Relaxed structures from a DFT study of the aqueous cleavage of the Ti-N bond of Ti(OH)3-NHTi(OH)3 (a cluster model of the oxidised surface of a nitride of Ti) by H3PO4; 3 further explicit waters

They can include metastable forms and fragments. Learned potentials proposed many of the starting structures.

The reactants' complex (16 H, 1 N, 13 O, 1 P and 2 Ti atoms, singlet), relaxed in B3LYP-D4 in a continuum of water:
33
pbc="F F F"
O 3.804 -1.828 -0.631
Ti 2.103 -1.249 -0.298
O 1.125 -2.396 0.847
O 1.223 -1.002 -1.722
N 2.162 0.627 0.538
Ti 0.509 1.936 0.211
O 0.683 1.69 -1.574
O -0.548 0.789 1.173
O 1.265 3.344 1.079
O -1.38 -2.794 0.308
P -2.131 -1.926 -0.766
O -3.43 -2.525 -1.141
O -2.353 -0.491 -0.14
O -1.197 -1.766 -2.018
O -1.192 3.153 -0.273
O 0.316 -0.881 3.033
O -3.036 1.801 -1.586
H 4.195 -1.959 -1.509
H 1.537 -3.196 1.213
H -0.233 -1.444 -1.873
H 2.316 0.539 1.55
H 0.833 0.754 -1.862
H -0.253 0.219 1.943
H 1.701 4.094 0.641
H -0.396 -2.617 0.493
H -2.805 1.701 -2.523
H -1.59 -0.041 0.37
H -1.627 3.604 0.469
H -1.915 2.687 -0.796
H -0.404 -1.324 3.507
H 0.616 -1.525 2.351
H -2.889 0.915 -1.189
H 2.991 1.114 0.177

The products' complex (16 H, 1 N, 13 O, 1 P and 2 Ti atoms, singlet), relaxed in B3LYP-D4 in a continuum of water:
33
pbc="F F F"
O 4.557 0.223 2.407
Ti 2.948 0.238 1.565
O 3.032 0.85 -0.073
O 2.163 -1.343 1.736
N 1.777 1.615 2.644
Ti -1.472 0.605 0.572
O -1.432 -0.959 1.42
O -1.028 1.899 1.792
O -3.115 0.931 -0.172
O -0.226 0.599 -0.771
P 0.341 -0.094 -2.084
O 1.811 0.217 -2.203
O -0.389 0.648 -3.281
O -0.029 -1.56 -2.054
O -2.984 0.911 -2.95
O 0.324 -2.648 0.349
O -2.64 -2.299 -1.532
H 5.313 0.758 2.111
H -2.778 -2.005 -0.62
H 1.504 -1.856 1.183
H 2.188 2.555 2.604
H -0.852 -1.708 1.099
H -1.222 2.838 1.633
H -3.915 0.436 0.072
H 1.725 1.358 3.636
H 0.801 1.697 2.302
H -1.392 0.727 -3.188
H -3.289 1.769 -3.283
H -3.086 0.962 -1.97
H 0.301 -3.617 0.338
H 0.241 -2.336 -0.597
H -1.72 -2.011 -1.738
H 2.541 0.6 -0.945

An intermediate (16 H, 1 N, 13 O, 1 P and 2 Ti atoms, singlet), relaxed in B3LYP-D4 in a continuum of water:
33
pbc="F F F"
O 0.468 -3.923 2.8
Ti 0.046 -2.232 2.246
O -1.665 -1.589 2.471
O 0.937 -1.247 3.481
N 1.245 -1.314 0.818
Ti 1.002 0.802 0.523
O -0.029 2.722 0.569
O 2.179 1.129 -0.6
O 1.593 1.129 2.285
O -2.582 0.809 -1.886
P -1.521 -0.295 -1.466
O -0.704 0.296 -0.317
O -2.226 -1.575 -1.167
O -0.558 -0.517 -2.705
O -0.897 -3.164 0.5
O 0.99 1.615 -2.986
O -1.082 3.042 -1.909
H -0.123 -4.684 2.684
H -1.814 -0.87 3.105
H 1.225 -0.326 3.252
H 1.136 -1.768 -0.093
H -0.442 2.958 -0.305
H 1.577 1.749 -3.745
H 1.569 1.49 -2.188
H 0.047 0.261 -2.903
H 2.223 -1.454 1.092
H 0.507 3.485 0.84
H -0.347 -3.746 -0.048
H -1.409 -2.579 -0.133
H -0.321 2.705 -2.442
H -2.167 1.717 -1.94
H 2.48 1.478 2.461
H -1.337 3.894 -2.294

An intermediate (16 H, 1 N, 13 O, 1 P and 2 Ti atoms, singlet), relaxed in B3LYP-D4 in a continuum of water:
33
pbc="F F F"
O -0.123 0.09 2.555
Ti -0.362 -1.672 2.074
O 1.233 -2.349 2.561
O -1.515 -2.68 3.081
N 0.145 -1.899 0.051
Ti 0.97 -0.178 -0.823
O -2.202 -1.061 1.047
O 1.293 -0.523 -2.527
O 2.532 -0.372 0.061
O -1.009 0.431 -0.759
P -0.678 1.911 -0.367
O -1.305 2.978 -1.192
O 0.879 1.786 -0.45
O -1.097 2.12 1.146
O 2.544 0.68 2.629
O -0.391 0.071 -4.435
O -1.586 2.437 -3.855
H 0.82 0.362 2.702
H 2.137 -2.171 2.258
H -0.83 0.94 -4.234
H 0.839 -2.648 -0.035
H -2.853 -0.62 1.616
H 0.656 -0.297 -3.284
H 0.05 0.197 -5.289
H -1.198 -3.174 3.855
H -0.667 -2.189 -0.502
H -1.964 -0.421 0.323
H 2.644 -0.055 0.99
H 2.787 1.62 2.642
H 3.07 0.271 3.334
H -0.772 1.375 1.741
H -2.539 2.394 -4.023
H -1.504 2.645 -2.89
